Relaxed surfaces of LaIrIn2 (Cmcm)

Miller indices refer to the conventional cell with roughly a = 4.4 Å, b = 10.2 Å, c = 8.0 Å. A slab's termination, or an adsorbate's site, needn't be the most stable one. Unless it was free, the lattice is the bulk crystal's, which may come from another functional.

A (010) slab (12 In, 6 Ir and 6 La atoms), relaxed in PBEsol:
24
Lattice="4.4019 0 0 0 8.0889 0 0 0 29.5614" pbc="T T F"
La 0 6.067 8.007
In 2.201 0.478 8.529
In 2.201 3.567 8.529
Ir 0 2.022 9.434
Ir 2.201 6.067 9.995
In 0 4.444 10.753
In 0 7.689 10.753
La 2.201 2.022 11.541
La 2.201 6.067 12.91
In 0 0.399 13.738
In 0 3.646 13.738
Ir 2.201 2.022 14.386
Ir 0 6.067 15.175
In 2.201 4.443 15.823
In 2.201 7.69 15.823
La 0 2.022 16.651
La 0 6.067 18.02
In 2.201 0.4 18.809
In 2.201 3.645 18.809
Ir 0 2.022 19.566
Ir 2.201 6.067 20.127
In 0 4.522 21.033
In 0 7.611 21.033
La 2.201 2.022 21.554

A (112) slab (16 In, 8 Ir and 8 La atoms), relaxed in PBEsol:
32
Lattice="5.5449 0 0 -2.0503 11.4335 0 0 0 25.6377" pbc="T T F"
In 2.958 1.401 7.777
In -0.518 7.743 8.149
La -0.53 4.223 8.277
In 2.343 6.315 8.43
Ir -0.208 10.41 8.406
La 2.383 9.793 8.568
Ir 1.974 3.634 9.087
In 0.407 1.212 9.338
Ir 3.412 7.788 10.687
In -0.577 10.085 10.976
In 3.325 5.028 11.124
La 3.141 1.634 11.238
La 0.64 6.944 11.351
In 0.485 3.559 11.465
Ir 0.208 0.841 12.157
In 2.198 9.878 12.193
In 3.347 7.29 13.445
Ir 1.842 4.893 13.481
In 1.566 2.175 14.173
La -0.64 10.224 14.287
La 4.454 4.1 14.4
In 4.27 0.707 14.514
In 0.577 7.083 14.662
Ir 2.133 9.38 14.95
In 1.643 4.522 16.299
Ir 0.076 2.101 16.551
La 3.162 7.375 17.07
Ir 0.208 6.758 17.232
In 3.202 10.853 17.207
La 2.58 1.511 17.361
In 0.518 9.424 17.489
In 4.637 4.334 17.861

A (170) slab (32 In, 16 Ir and 16 La atoms), relaxed in PBEsol:
64
Lattice="8.0889 0 0 0 16.2255 0 0 0 26.7878" pbc="T T F"
In 4.452 13.742 8.013
In 7.681 13.742 8.013
La 2.022 16.011 8.125
Ir 6.067 11.535 8.433
In 0.552 11.049 9.097
In 3.492 11.049 9.097
In 4.523 1.699 9.227
In 7.61 1.699 9.227
La 2.022 3.979 9.322
La 6.067 8.904 9.327
Ir 2.022 13.468 9.392
Ir 6.067 15.579 9.414
In 4.498 5.872 10.423
In 7.636 5.872 10.423
Ir 2.022 1.221 10.603
La 2.022 8.235 10.582
Ir 6.067 3.534 10.665
La 6.067 12.852 10.819
In 0.384 15.194 10.787
In 3.661 15.194 10.787
Ir 2.022 5.315 11.824
In 0.387 3.043 11.942
In 3.658 3.043 11.942
Ir 6.067 7.783 11.873
In 4.427 10.073 12.031
In 7.706 10.073 12.031
La 6.067 0.731 12.137
La 2.022 12.434 12.071
In 0.371 7.162 13.171
In 3.673 7.162 13.171
La 6.067 4.777 13.279
Ir 2.022 9.455 13.304
La 2.022 0.39 13.509
Ir 6.067 11.938 13.484
In 4.416 14.23 13.617
In 7.718 14.23 13.617
La 2.022 4.436 14.651
La 6.067 8.958 14.717
In 4.431 2.124 14.846
In 7.702 2.124 14.846
In 0.383 11.32 14.756
In 3.662 11.32 14.756
Ir 2.022 13.609 14.914
Ir 6.067 16.077 14.963
In 4.428 6.198 16
In 7.705 6.198 16
La 2.022 8.541 15.968
Ir 2.022 1.633 16.123
Ir 6.067 3.946 16.185
La 6.067 13.158 16.206
In 0.453 15.521 16.365
In 3.591 15.521 16.365
Ir 2.022 5.813 17.374
Ir 6.067 7.925 17.396
La 6.067 1.188 17.466
La 2.022 12.488 17.461
In 0.479 3.467 17.561
In 3.566 3.467 17.561
In 4.597 10.344 17.691
In 7.537 10.344 17.691
Ir 2.022 9.857 18.355
La 6.067 5.381 18.663
In 0.408 7.65 18.775
In 3.637 7.65 18.775

A (130) slab (16 In, 8 Ir and 8 La atoms), relaxed in PBEsol:
32
Lattice="8.0889 0 0 0 8.3366 0 0 0 25.6155" pbc="T T F"
Ir 6.067 6.954 8.256
La 6.067 4.083 8.404
In 4.398 0.846 8.513
In 7.736 0.846 8.513
In 0.539 6.234 8.764
In 3.505 6.234 8.764
La 2.022 3.018 9.385
Ir 2.022 0.032 9.834
Ir 6.067 2.217 10.487
La 6.067 7.347 10.881
In 4.428 4.355 11.311
In 7.705 4.355 11.311
In 0.374 1.295 11.622
In 3.671 1.295 11.622
La 2.022 6.605 12.011
Ir 2.022 3.456 12.384
Ir 6.067 5.64 13.232
La 6.067 2.491 13.605
In 4.418 7.801 13.994
In 7.715 7.801 13.994
In 0.383 4.741 14.304
In 3.661 4.741 14.304
La 2.022 1.749 14.735
Ir 2.022 6.878 15.129
Ir 6.067 0.727 15.782
La 6.067 6.077 16.23
In 4.583 2.862 16.851
In 7.55 2.862 16.851
In 0.353 8.249 17.103
In 3.691 8.249 17.103
La 2.022 5.012 17.211
Ir 2.022 2.141 17.359
